Relaxed surfaces of Co2Cr3O12 (Pbcn)

Miller indices refer to the conventional cell with roughly a = 12.1 Å, b = 8.8 Å, c = 8.8 Å. A slab's termination, or an adsorbate's site, needn't be the most stable one. Unless it was free, the lattice is the bulk crystal's, which may come from another functional.

A (100) slab (8 Co, 12 Cr and 48 O atoms), relaxed in r2SCAN with the first 32 atoms held:
68
Lattice="8.6147 0 0 0 8.6443 0 0 0 25.7282" pbc="T T F"
O 2.866 3.569 8.924
O 5.748 7.891 8.924
O 7.522 3.343 9.351
O 1.093 7.666 9.351
O 0.772 1.576 9.87
O 7.843 5.899 9.87
Co 2.157 0.354 10.085
Co 6.458 4.676 10.085
Cr 3.487 3.267 10.4
O 5.132 3.417 10.39
Cr 5.127 7.589 10.4
O 3.483 7.739 10.39
O 3.194 1.699 10.828
O 5.421 6.021 10.828
O 5.786 0.015 11.454
O 2.829 4.337 11.454
O 1.479 0.015 11.773
O 7.136 4.337 11.773
O 7.501 1.699 12.399
O 1.113 6.021 12.399
Cr 7.795 3.267 12.827
O 0.825 3.417 12.837
Cr 0.82 7.589 12.827
O 7.79 7.739 12.837
Co 6.464 0.354 13.142
Co 2.151 4.676 13.142
O 5.079 1.576 13.357
O 3.536 5.899 13.357
O 3.215 3.343 13.876
O 5.4 7.666 13.876
O 7.174 3.569 14.303
O 1.441 7.891 14.303
O 2.847 0.087 5.893
O 5.772 4.409 5.894
O 3.114 2.671 6.462
O 5.481 6.999 6.469
O 5.161 0.915 6.92
Cr 3.479 1.076 6.927
O 3.455 5.234 6.923
Cr 5.136 5.395 6.928
Co 6.392 8.289 7.35
Co 2.216 3.967 7.351
O 0.778 2.802 7.471
O 7.836 7.13 7.47
O 7.534 1.004 7.942
O 1.076 5.332 7.93
O 2.897 0.78 8.437
O 5.721 5.102 8.438
Cr 8.423 2.174 8.659
Cr 0.189 6.497 8.659
Cr 4.116 2.174 14.568
Cr 4.497 6.497 14.568
O 7.205 0.78 14.789
O 1.413 5.101 14.789
O 3.225 1.005 15.286
O 5.385 5.333 15.296
O 5.085 2.803 15.755
O 3.529 7.131 15.757
Co 6.524 3.967 15.876
Co 2.084 8.289 15.877
O 0.852 0.912 16.309
Cr 7.785 1.075 16.3
O 7.764 5.232 16.306
Cr 0.829 5.395 16.299
O 7.422 2.671 16.764
O 1.173 6.998 16.757
O 7.149 0.088 17.333
O 1.468 4.409 17.332

A (100) slab with CO added as an adsorbate (1 C, 8 Co, 12 Cr and 49 O atoms), relaxed in r2SCAN with the first 20 atoms held:
70
Lattice="8.6147 0 0 0 8.6443 0 0 0 25.7282" pbc="T T F"
O 2.847 0.087 5.894
O 5.772 4.409 5.895
O 3.114 2.671 6.463
O 5.481 6.999 6.47
O 5.161 0.915 6.921
Cr 3.479 1.076 6.928
O 3.455 5.234 6.924
Cr 5.136 5.395 6.929
Co 2.216 3.967 7.352
Co 6.392 8.289 7.351
O 0.778 2.802 7.472
O 7.836 7.13 7.471
O 7.534 1.004 7.943
O 1.076 5.332 7.932
O 2.897 0.78 8.438
O 5.721 5.102 8.439
Cr 8.423 2.174 8.66
Cr 0.189 6.497 8.66
O 2.866 3.569 8.925
O 5.748 7.891 8.925
O 1.121 7.646 9.345
O 7.529 3.339 9.361
O 0.781 1.573 9.843
O 7.835 5.899 9.857
Co 2.157 0.356 10.073
Co 6.455 4.66 10.069
O 5.167 3.35 10.319
Cr 3.525 3.255 10.4
Cr 5.145 7.584 10.423
O 3.507 7.775 10.446
O 3.183 1.706 10.841
O 5.413 6.006 10.829
O 2.988 4.345 11.497
O 5.874 8.607 11.477
O 1.393 0.043 11.73
O 7.061 4.256 11.782
O 1.281 6.065 12.387
O 7.569 1.655 12.508
O 0.845 3.463 12.62
Cr 7.84 3.254 12.815
Cr 0.891 7.602 12.843
O 7.857 7.691 13.034
Co 6.481 0.315 13.205
Co 2.188 4.62 13.154
O 5.128 1.607 13.366
O 3.67 5.634 13.624
O 5.298 7.677 13.85
O 3.014 3.113 13.859
O 1.692 7.958 14.217
O 7.385 3.615 14.352
Cr 4.146 2.175 14.565
O 1.306 5.023 14.72
Cr 4.591 6.468 14.693
O 7.038 0.675 14.915
O 3.464 0.953 15.406
O 5.716 5.52 15.422
O 5.073 3.03 15.635
Co 6.632 3.967 15.908
O 3.593 7.052 15.884
Co 2.203 8.335 15.978
O 0.883 1.017 16.062
Cr 7.83 1.028 16.312
Cr 0.942 5.381 16.284
O 7.955 4.997 16.601
O 1.034 7.045 16.563
O 7.329 2.565 16.821
O 1.911 4.609 17.251
O 7.44 0.013 17.438
C 2.633 0.028 17.704
O 2.871 0.236 18.782

A (100) slab with CO added as an adsorbate (1 C, 8 Co, 12 Cr and 49 O atoms), relaxed in r2SCAN with the first 20 atoms held:
70
Lattice="8.6147 0 0 0 8.6443 0 0 0 25.7282" pbc="T T F"
O 2.847 0.087 5.894
O 5.772 4.409 5.895
O 3.114 2.671 6.463
O 5.481 6.999 6.47
O 5.161 0.915 6.921
Cr 3.479 1.076 6.928
O 3.455 5.234 6.924
Cr 5.136 5.395 6.929
Co 2.216 3.967 7.352
Co 6.392 8.289 7.351
O 0.778 2.802 7.472
O 7.836 7.13 7.471
O 7.534 1.004 7.943
O 1.076 5.332 7.932
O 2.897 0.78 8.438
O 5.721 5.102 8.439
Cr 8.423 2.174 8.66
Cr 0.189 6.497 8.66
O 2.866 3.569 8.925
O 5.748 7.891 8.925
O 1.13 7.643 9.337
O 7.531 3.339 9.362
O 0.782 1.571 9.84
O 7.836 5.898 9.859
Co 2.157 0.356 10.071
Co 6.453 4.658 10.069
O 5.165 3.345 10.313
Cr 3.524 3.256 10.401
Cr 5.156 7.585 10.428
O 3.52 7.792 10.465
O 3.175 1.71 10.845
O 5.409 6.003 10.827
O 2.996 4.347 11.502
O 5.913 8.589 11.484
O 1.364 0.036 11.708
O 7.042 4.237 11.784
O 1.301 6.07 12.416
O 7.574 1.653 12.563
O 0.84 3.475 12.609
Cr 7.84 3.26 12.828
Cr 0.91 7.611 12.853
O 7.885 7.697 13.106
Co 6.481 0.305 13.231
Co 2.195 4.605 13.166
O 5.117 1.583 13.368
O 3.689 5.587 13.668
O 2.996 3.074 13.842
O 5.282 7.661 13.835
O 1.772 8.005 14.183
O 7.402 3.659 14.361
Cr 4.15 2.177 14.567
O 1.322 4.982 14.743
Cr 4.589 6.469 14.715
O 6.973 0.644 14.968
O 3.49 0.98 15.463
O 5.735 5.564 15.47
O 5.076 3.077 15.597
Co 6.638 3.993 15.915
O 3.583 7.073 15.89
O 0.87 1.042 15.998
Co 2.196 8.36 15.963
Cr 7.828 1.043 16.318
Cr 0.945 5.406 16.288
O 0.981 7.084 16.467
O 7.975 4.989 16.636
O 7.323 2.58 16.818
O 1.941 4.732 17.301
O 7.495 0.055 17.486
C 2.553 0.019 17.712
O 2.735 0.197 18.806

A (100) slab (8 Co, 12 Cr and 48 O atoms), relaxed in r2SCAN with the first 20 atoms held:
68
Lattice="8.6147 0 0 0 8.6443 0 0 0 25.7282" pbc="T T F"
O 2.847 0.087 5.894
O 5.772 4.409 5.895
O 3.114 2.671 6.463
O 5.481 6.999 6.47
O 5.161 0.915 6.921
Cr 3.479 1.076 6.928
O 3.455 5.234 6.924
Cr 5.136 5.395 6.929
Co 2.216 3.967 7.352
Co 6.392 8.289 7.351
O 0.778 2.802 7.472
O 7.836 7.13 7.471
O 7.534 1.004 7.943
O 1.076 5.332 7.932
O 2.897 0.78 8.438
O 5.721 5.102 8.439
Cr 8.423 2.174 8.66
Cr 0.189 6.497 8.66
O 2.866 3.569 8.925
O 5.748 7.891 8.925
O 1.124 7.648 9.333
O 7.53 3.339 9.363
O 0.784 1.575 9.841
O 7.834 5.903 9.859
Co 2.157 0.353 10.065
Co 6.456 4.661 10.07
O 5.166 3.352 10.325
Cr 3.523 3.25 10.402
Cr 5.141 7.581 10.423
O 3.503 7.768 10.441
O 3.186 1.698 10.837
O 5.409 6.004 10.827
O 2.981 4.322 11.513
O 5.859 8.597 11.491
O 1.37 0.027 11.705
O 7.07 4.273 11.783
O 1.269 6.053 12.389
O 7.535 1.67 12.515
O 0.84 3.449 12.664
Cr 7.827 3.264 12.827
Cr 0.887 7.594 12.828
O 7.866 7.699 13.056
Co 6.472 0.314 13.22
Co 2.187 4.612 13.175
O 5.091 1.561 13.414
O 3.658 5.648 13.633
O 3.019 3.119 13.904
O 5.337 7.648 13.872
O 1.756 7.982 14.176
O 7.35 3.648 14.35
Cr 4.14 2.169 14.622
O 1.312 5.061 14.733
Cr 4.586 6.465 14.714
O 7.075 0.691 14.915
O 3.434 0.975 15.497
O 5.665 5.499 15.479
O 5.102 2.998 15.673
Co 2.171 8.31 15.849
Co 6.641 3.972 15.935
O 3.589 7.101 15.878
O 0.905 0.97 16.1
Cr 7.848 1.032 16.326
Cr 0.942 5.397 16.301
O 7.935 5.061 16.585
O 1.12 7.058 16.601
O 7.392 2.589 16.826
O 1.858 4.576 17.272
O 7.414 0.026 17.441

A (100) slab with H2O added as an adsorbate (8 Co, 12 Cr, 2 H and 49 O atoms), relaxed in r2SCAN with the first 20 atoms held:
71
Lattice="8.6147 0 0 0 8.6443 0 0 0 25.7282" pbc="T T F"
O 2.847 0.087 5.894
O 5.772 4.409 5.895
O 3.114 2.671 6.463
O 5.481 6.999 6.47
O 5.161 0.915 6.921
Cr 3.479 1.076 6.928
O 3.455 5.234 6.924
Cr 5.136 5.395 6.929
Co 2.216 3.967 7.352
Co 6.392 8.289 7.351
O 0.778 2.802 7.472
O 7.836 7.13 7.471
O 7.534 1.004 7.943
O 1.076 5.332 7.932
O 2.897 0.78 8.438
O 5.721 5.102 8.439
Cr 8.423 2.174 8.66
Cr 0.189 6.497 8.66
O 2.866 3.569 8.925
O 5.748 7.891 8.925
O 1.109 7.655 9.343
O 7.513 3.331 9.357
O 0.779 1.573 9.85
O 7.832 5.904 9.85
Co 2.157 0.349 10.07
Co 6.461 4.67 10.076
Cr 3.5 3.261 10.412
O 5.143 3.399 10.388
Cr 5.12 7.581 10.413
O 3.48 7.732 10.394
O 3.19 1.698 10.837
O 5.423 6.018 10.837
O 2.873 4.329 11.483
O 5.768 8.64 11.485
O 1.442 8.629 11.743
O 7.156 4.337 11.764
O 7.469 1.694 12.416
O 1.099 5.997 12.405
Cr 7.805 3.264 12.821
O 0.846 3.385 12.831
Cr 0.809 7.568 12.813
O 7.787 7.738 12.873
Co 6.447 0.344 13.173
Co 2.151 4.657 13.169
O 5.002 1.484 13.416
O 3.481 5.941 13.419
O 3.228 3.344 13.913
O 5.445 7.615 13.902
O 7.195 3.585 14.286
O 1.483 7.889 14.277
Cr 4.097 2.16 14.623
Cr 4.492 6.493 14.593
O 7.154 0.794 14.835
O 1.451 5.051 14.824
O 5.325 5.295 15.297
O 3.17 1.038 15.388
O 5.118 2.749 15.764
O 3.576 7.171 15.819
Co 2.115 8.243 15.882
Co 6.457 4.041 15.975
O 7.745 5.341 16.198
O 0.762 0.77 16.324
Cr 7.754 0.999 16.335
Cr 0.799 5.375 16.299
O 1.238 6.944 16.787
O 7.489 2.704 16.865
O 7.073 0.035 17.353
O 1.29 4.337 17.366
H 7.025 2.95 17.717
O 5.887 4.263 17.699
H 6.251 5.108 17.994

A (100) slab with H2O added as an adsorbate (8 Co, 12 Cr, 2 H and 49 O atoms), relaxed in r2SCAN with the first 20 atoms held:
71
Lattice="8.6147 0 0 0 8.6443 0 0 0 25.7282" pbc="T T F"
O 2.847 0.087 5.894
O 5.772 4.409 5.895
O 3.114 2.671 6.463
O 5.481 6.999 6.47
O 5.161 0.915 6.921
Cr 3.479 1.076 6.928
O 3.455 5.234 6.924
Cr 5.136 5.395 6.929
Co 2.216 3.967 7.352
Co 6.392 8.289 7.351
O 0.778 2.802 7.472
O 7.836 7.13 7.471
O 7.534 1.004 7.943
O 1.076 5.332 7.932
O 2.897 0.78 8.438
O 5.721 5.102 8.439
Cr 8.423 2.174 8.66
Cr 0.189 6.497 8.66
O 2.866 3.569 8.925
O 5.748 7.891 8.925
O 1.104 7.658 9.343
O 7.512 3.331 9.357
O 7.832 5.903 9.85
O 0.78 1.576 9.85
Co 2.156 0.348 10.068
Co 6.461 4.671 10.076
Cr 3.499 3.258 10.411
O 5.142 3.402 10.391
Cr 5.111 7.579 10.409
O 3.47 7.719 10.379
O 3.196 1.692 10.832
O 5.425 6.02 10.839
O 5.735 -0.001 11.485
O 2.865 4.318 11.485
O 1.443 8.634 11.743
O 7.158 4.335 11.768
O 7.473 1.701 12.399
O 1.11 6 12.391
Cr 7.795 3.263 12.829
O 0.831 3.394 12.85
Cr 0.798 7.567 12.8
O 7.772 7.725 12.829
Co 6.454 0.345 13.165
Co 2.151 4.66 13.168
O 5.049 1.536 13.421
O 3.504 5.922 13.413
O 3.211 3.335 13.918
O 5.428 7.64 13.915
O 7.164 3.579 14.3
O 1.441 7.886 14.275
Cr 4.1 2.16 14.617
Cr 4.496 6.493 14.598
O 7.223 0.775 14.79
O 1.429 5.08 14.809
O 3.195 1.001 15.335
O 5.36 5.304 15.294
O 5.089 2.753 15.795
O 3.548 7.141 15.804
Co 2.079 8.264 15.868
Co 6.488 3.975 15.955
O 0.837 0.862 16.337
Cr 7.782 1.051 16.307
O 7.762 5.278 16.265
Cr 0.823 5.382 16.303
O 7.474 2.649 16.78
O 1.188 6.972 16.767
O 7.111 0.06 17.329
O 1.403 4.382 17.365
O 5.843 4.378 17.739
H 6.268 5.224 17.952
H 6.308 3.7 18.257
